Relaxed structures from a DFT study of SiF3 adsorbed on Si/Ti-terminated Ti5Si3(0001)

They can include metastable forms and reference structures, such as a clean host or a free molecule. Learned potentials proposed many of the starting structures, and made any amorphous part.

A slab (F3Si37Ti54, net moment 1.4 μB), relaxed in rev-vdW-DF2 with the first 48 atoms held:
94
Lattice="12.894 0 0 -6.447 11.1665 0 0 0 25" pbc="T T F"
Si 6.447 0.807 6
Si 2.525 1.458 6
Si 10.369 1.458 6
Ti 0 1.858 6
Ti 4.838 2.793 6
Ti 8.056 2.793 6
Si 0 4.529 6
Si 3.922 5.18 6
Si 8.972 5.18 6
Ti 6.447 5.58 6
Ti -1.609 6.515 6
Ti 1.609 6.515 6
Si 6.447 8.251 6
Si -2.525 8.902 6
Si 2.525 8.902 6
Ti 0 9.303 6
Ti -4.838 10.237 6
Ti 4.838 10.237 6
Ti 4.298 0 7.276
Ti 8.596 0 7.276
Ti -2.149 3.722 7.276
Ti 2.149 3.722 7.276
Ti -4.298 7.444 7.276
Ti 4.298 7.444 7.276
Ti 1.609 0.929 8.552
Ti 11.285 0.929 8.552
Ti 6.447 1.864 8.552
Si 3.922 2.264 8.552
Si 8.972 2.264 8.552
Si 0 2.915 8.552
Ti 4.838 4.651 8.552
Ti 8.056 4.651 8.552
Ti 0 5.586 8.552
Si -2.525 5.987 8.552
Si 2.525 5.987 8.552
Si 6.447 6.637 8.552
Ti -1.609 8.373 8.552
Ti 1.609 8.373 8.552
Ti 6.447 9.308 8.552
Si -3.922 9.709 8.552
Si 3.922 9.709 8.552
Si 0 10.36 8.552
Ti 4.298 0 9.829
Ti 8.596 0 9.829
Ti -2.149 3.722 9.829
Ti 2.149 3.722 9.829
Ti -4.298 7.444 9.829
Ti 4.298 7.444 9.829
Ti 4.861 2.808 11.046
Ti 8.033 2.808 11.045
Ti 6.447 5.519 11.044
Si 6.447 0.772 11.088
Si 2.557 1.477 11.112
Si 10.336 1.478 11.112
Ti 0 1.828 11.079
Si 0 4.5 11.086
Si 3.89 5.198 11.131
Si 9.003 5.197 11.13
Ti -1.577 6.536 11.077
Ti 1.576 6.536 11.075
Si 6.447 8.188 11.126
Si -2.55 8.92 11.084
Si 2.549 8.919 11.083
Ti 0 9.27 11.072
Ti -4.87 10.248 11.085
Ti 4.87 10.248 11.087
Ti -2.128 3.741 12.542
Ti 2.128 3.739 12.542
Ti -4.26 7.454 12.536
Ti 4.261 7.458 12.536
Ti -2.153 11.148 12.532
Ti 2.153 11.146 12.532
Ti 6.447 1.979 13.417
Ti 1.602 0.927 13.473
Ti 11.29 0.929 13.474
Ti 0 5.566 13.474
Si 6.447 6.633 13.531
Ti -1.608 8.4 13.469
Ti 1.607 8.4 13.468
Ti 6.448 9.296 13.49
Si 3.92 2.257 13.604
Si 8.974 2.257 13.601
Ti 4.791 4.661 13.592
Ti 8.102 4.661 13.593
Si 0 2.876 13.69
Si -2.473 6.02 13.675
Si 2.474 6.019 13.671
Si -3.956 9.732 13.691
Si 3.957 9.732 13.695
Si 0 10.363 13.658
Si 6.446 3.648 15.459
F 5.151 4.645 15.841
F 7.743 4.645 15.84
F 6.447 2.629 16.699

A slab (F3Si37Ti54, net moment 1.4 μB), relaxed in rev-vdW-DF2 with the first 48 atoms held:
94
Lattice="12.894 0 0 -6.447 11.1665 0 0 0 25" pbc="T T F"
Si 6.447 0.807 6
Si 2.525 1.458 6
Si 10.369 1.458 6
Ti 0 1.858 6
Ti 4.838 2.793 6
Ti 8.056 2.793 6
Si 0 4.529 6
Si 3.922 5.18 6
Si 8.972 5.18 6
Ti 6.447 5.58 6
Ti -1.609 6.515 6
Ti 1.609 6.515 6
Si 6.447 8.251 6
Si -2.525 8.902 6
Si 2.525 8.902 6
Ti 0 9.303 6
Ti -4.838 10.237 6
Ti 4.838 10.237 6
Ti 4.298 0 7.276
Ti 8.596 0 7.276
Ti -2.149 3.722 7.276
Ti 2.149 3.722 7.276
Ti -4.298 7.444 7.276
Ti 4.298 7.444 7.276
Ti 1.609 0.929 8.552
Ti 11.285 0.929 8.552
Ti 6.447 1.864 8.552
Si 3.922 2.264 8.552
Si 8.972 2.264 8.552
Si 0 2.915 8.552
Ti 4.838 4.651 8.552
Ti 8.056 4.651 8.552
Ti 0 5.586 8.552
Si -2.525 5.987 8.552
Si 2.525 5.987 8.552
Si 6.447 6.637 8.552
Ti -1.609 8.373 8.552
Ti 1.609 8.373 8.552
Ti 6.447 9.308 8.552
Si -3.922 9.709 8.552
Si 3.922 9.709 8.552
Si 0 10.36 8.552
Ti 4.298 0 9.829
Ti 8.596 0 9.829
Ti -2.149 3.722 9.829
Ti 2.149 3.722 9.829
Ti -4.298 7.444 9.829
Ti 4.298 7.444 9.829
Ti 4.862 2.806 11.047
Ti 8.004 2.824 11.042
Ti 6.448 5.553 11.047
Si 6.446 0.772 11.13
Si 2.558 1.475 11.111
Si 10.314 1.49 11.126
Ti -0.007 1.825 11.087
Si 0.002 4.5 11.083
Si 3.891 5.198 11.091
Si 9.002 5.198 11.13
Ti -1.576 6.534 11.077
Ti 1.581 6.531 11.071
Si 6.448 8.214 11.111
Si -2.551 8.917 11.087
Si 2.551 8.915 11.083
Ti 0.001 9.265 11.077
Ti -4.864 10.252 11.078
Ti 4.862 10.26 11.086
Ti -2.119 3.749 12.536
Ti 2.128 3.726 12.532
Ti -4.274 7.451 12.542
Ti 4.285 7.46 12.532
Ti -2.142 11.142 12.542
Ti 2.14 11.127 12.536
Ti 4.933 4.597 13.419
Ti 1.606 0.924 13.473
Ti 11.274 0.935 13.49
Si 8.968 2.267 13.53
Ti 0.024 5.575 13.468
Ti -1.628 8.384 13.474
Ti 1.631 8.358 13.468
Ti 6.449 9.315 13.472
Ti 6.433 1.821 13.592
Si 3.916 2.268 13.604
Ti 8.085 4.684 13.591
Si 6.441 6.643 13.604
Si 0.003 2.874 13.695
Si -2.47 6.014 13.675
Si 2.529 5.984 13.654
Si -3.956 9.728 13.686
Si 3.959 9.727 13.695
Si 0.003 10.298 13.675
Si 6.382 3.759 15.458
F 6.595 2.139 15.839
F 7.892 4.385 15.84
F 5.496 4.271 16.695

A slab (F3Si37Ti54, net moment 1 μB), relaxed in rev-vdW-DF2 with the first 48 atoms held:
94
Lattice="12.894 0 0 -6.447 11.1665 0 0 0 25" pbc="T T F"
Si 6.447 0.807 6
Si 2.525 1.458 6
Si 10.369 1.458 6
Ti 0 1.858 6
Ti 4.838 2.793 6
Ti 8.056 2.793 6
Si 0 4.529 6
Si 3.922 5.18 6
Si 8.972 5.18 6
Ti 6.447 5.58 6
Ti -1.609 6.515 6
Ti 1.609 6.515 6
Si 6.447 8.251 6
Si -2.525 8.902 6
Si 2.525 8.902 6
Ti 0 9.303 6
Ti -4.838 10.237 6
Ti 4.838 10.237 6
Ti 4.298 0 7.276
Ti 8.596 0 7.276
Ti -2.149 3.722 7.276
Ti 2.149 3.722 7.276
Ti -4.298 7.444 7.276
Ti 4.298 7.444 7.276
Ti 1.609 0.929 8.552
Ti 11.285 0.929 8.552
Ti 6.447 1.864 8.552
Si 3.922 2.264 8.552
Si 8.972 2.264 8.552
Si 0 2.915 8.552
Ti 4.838 4.651 8.552
Ti 8.056 4.651 8.552
Ti 0 5.586 8.552
Si -2.525 5.987 8.552
Si 2.525 5.987 8.552
Si 6.447 6.637 8.552
Ti -1.609 8.373 8.552
Ti 1.609 8.373 8.552
Ti 6.447 9.308 8.552
Si -3.922 9.709 8.552
Si 3.922 9.709 8.552
Si 0 10.36 8.552
Ti 4.298 0 9.829
Ti 8.596 0 9.829
Ti -2.149 3.722 9.829
Ti 2.149 3.722 9.829
Ti -4.298 7.444 9.829
Ti 4.298 7.444 9.829
Ti -0.002 9.23 10.999
Ti -4.875 10.259 11.047
Si 2.554 1.479 11.098
Si 10.346 1.481 11.086
Ti 0.004 1.827 11.086
Ti 4.877 2.803 11.066
Ti 8.018 2.801 11.105
Si -0.008 4.495 11.097
Si 3.893 5.193 11.09
Si 8.992 5.191 11.088
Ti 6.443 5.557 11.068
Ti -1.587 6.528 11.1
Ti 1.59 6.521 11.065
Si 6.445 8.216 11.091
Si 2.559 8.913 11.081
Ti 4.865 10.254 11.085
Si 6.448 0.744 11.182
Si -2.562 8.914 11.158
Ti 8.662 0.015 12.52
Ti 2.125 3.721 12.528
Ti 4.294 7.447 12.534
Ti 8.594 7.418 12.54
Ti -2.176 11.163 12.524
Ti 10.716 3.732 12.552
Ti 4.881 4.636 13.444
Ti 1.601 8.312 13.435
Si 0.064 10.272 13.379
Ti 11.256 0.928 13.483
Ti 1.594 0.956 13.503
Ti 8.04 4.656 13.47
Ti 0.011 5.598 13.467
Ti 6.411 9.293 13.468
Si -4.03 9.722 13.546
Si 3.94 2.318 13.565
Ti 6.418 1.716 13.716
Si 8.909 2.288 13.701
Si -0.028 2.887 13.669
Si -2.482 6.021 13.696
Si 2.52 5.975 13.656
Si 6.438 6.61 13.665
Ti -1.679 8.444 13.685
Si 3.939 9.71 13.689
Si -2.024 11.102 14.991
F 5.739 0.795 15.681
F -1.738 9.557 15.677
F 3.288 0.421 16.055
